Relaxed structures: I4/mmm In(001) on Pm-3m Sc3InN(110)

8 cells of In(001) on 3 of Sc3InN(110), with [100] along [1-10]; the film is strained by +1.0% and −4.8% in the plane and +4.3% along its normal. The learned potential PET-MAD placed the film on the substrate, for up to three pairs of terminations. DFT then relaxed up to 6 Å on each side of the interface, with the rest of the substrate held and the rest of the film rigid, and the same atoms of each slab alone.

The interface (In52N12Sc36), relaxed in r2SCAN+rVV10:
100
Lattice="0 6.2975 0 -13.3591 0 0 0 0 38.4" pbc="T T F"
Sc -11.138 1.7 7.302
Sc -6.685 1.7 7.302
Sc -2.232 1.7 7.302
Sc -8.909 6.151 8.465
Sc -4.456 6.151 8.465
Sc -0.003 6.151 8.465
N -11.138 0.075 8.583
N -6.685 0.075 8.583
N -2.232 0.075 8.583
In -8.91 3.009 8.656
In -4.457 3.009 8.656
In -0.004 3.009 8.656
Sc -11.133 4.596 9.964
Sc -6.68 4.596 9.964
Sc -2.228 4.596 9.964
Sc -11.132 1.475 10.246
Sc -6.679 1.475 10.246
Sc -2.227 1.475 10.246
N -11.136 3.134 11.71
Sc -8.909 3.146 11.712
N -6.683 3.134 11.71
Sc -4.455 3.146 11.712
N -2.23 3.134 11.71
Sc -0.003 3.146 11.712
In -8.908 6.247 11.695
In -4.455 6.247 11.695
In -0.002 6.247 11.695
Sc -11.133 1.574 13.267
Sc -6.679 1.574 13.267
Sc -2.227 1.574 13.267
Sc -11.133 4.723 13.267
Sc -6.679 4.723 13.267
Sc -2.227 4.723 13.267
Sc -8.901 0.003 14.825
Sc -0.005 0.005 14.819
In -8.902 3.121 14.843
In -4.461 3.115 14.846
In -0.006 3.122 14.84
N -11.132 6.286 14.815
N -6.681 6.285 14.832
Sc -4.459 6.294 14.819
N -2.232 6.288 14.827
Sc -11.131 4.646 16.346
Sc -2.251 4.64 16.35
Sc -6.671 4.64 16.377
Sc -11.133 1.51 16.503
Sc -6.663 1.518 16.546
Sc -2.258 1.515 16.54
In -13.338 6.176 17.79
In -8.932 6.168 17.814
In -4.468 6.159 17.825
N -11.139 3.195 17.916
N -2.226 3.212 17.926
N -6.705 3.201 17.953
Sc 0.001 2.977 18.124
Sc -8.931 2.964 18.161
Sc -4.456 2.961 18.358
Sc -11.121 4.765 19.413
Sc -6.822 4.786 19.44
Sc -2.142 4.855 19.357
In -13.005 0.699 20.564
In -8.998 0.668 20.641
In -4.546 0.107 20.679
In -13.336 3.628 21.198
In -3.007 2.84 21.317
In -6.082 2.648 21.391
In -9.074 3.565 21.353
In -2.01 6.019 22.178
In -11.029 5.585 22.45
In -6.954 5.649 22.444
In -13.153 1.651 23.645
In -4.36 4.756 23.622
In -9.911 1.863 23.788
In -3.219 1.74 24.087
In -6.683 1.763 24.122
In -0.01 4.746 24.078
In -11.619 0.149 26.261
In -8.279 0.149 26.261
In -4.94 0.149 26.261
In -1.6 0.149 26.261
In -11.619 3.298 26.261
In -8.279 3.298 26.261
In -4.94 3.298 26.261
In -1.6 3.298 26.261
In -13.289 1.715 28.678
In -9.95 1.715 28.678
In -6.61 1.715 28.678
In -3.27 1.715 28.678
In -13.289 4.864 28.678
In -9.95 4.864 28.678
In -6.61 4.864 28.678
In -3.27 4.864 28.678
In -11.62 0.145 31.106
In -8.28 0.145 31.106
In -4.94 0.145 31.106
In -1.6 0.145 31.106
In -11.62 3.294 31.106
In -8.28 3.294 31.106
In -4.94 3.294 31.106
In -1.6 3.294 31.106

The strained slab of I4/mmm In(001) alone (In40), relaxed in r2SCAN+rVV10:
40
Lattice="0 6.2975 0 -13.3591 0 0 0 0 23.04" pbc="T T F"
In -1.715 3.049 6.659
In -11.73 3.074 6.66
In -8.393 3.087 6.66
In -5.052 3.103 6.661
In -11.723 6.222 6.66
In -8.377 6.235 6.663
In -1.705 6.2 6.659
In -5.04 6.252 6.662
In -10.058 1.524 9.071
In -6.719 1.529 9.072
In -3.379 1.532 9.075
In -0.039 1.508 9.07
In -10.058 4.673 9.073
In -6.716 4.676 9.072
In -3.377 4.681 9.073
In -0.04 4.657 9.068
In -11.725 0.15 11.525
In -8.386 0.15 11.525
In -5.046 0.15 11.525
In -1.706 0.15 11.525
In -11.725 3.299 11.525
In -8.386 3.299 11.525
In -5.046 3.299 11.525
In -1.706 3.299 11.525
In -10.056 1.716 13.941
In -6.716 1.716 13.941
In -3.376 1.716 13.941
In -0.037 1.716 13.941
In -10.056 4.865 13.941
In -6.716 4.865 13.941
In -3.376 4.865 13.941
In -0.037 4.865 13.941
In -11.726 0.146 16.37
In -8.386 0.146 16.37
In -5.046 0.146 16.37
In -1.707 0.146 16.37
In -11.726 3.295 16.37
In -8.386 3.295 16.37
In -5.046 3.295 16.37
In -1.707 3.295 16.37
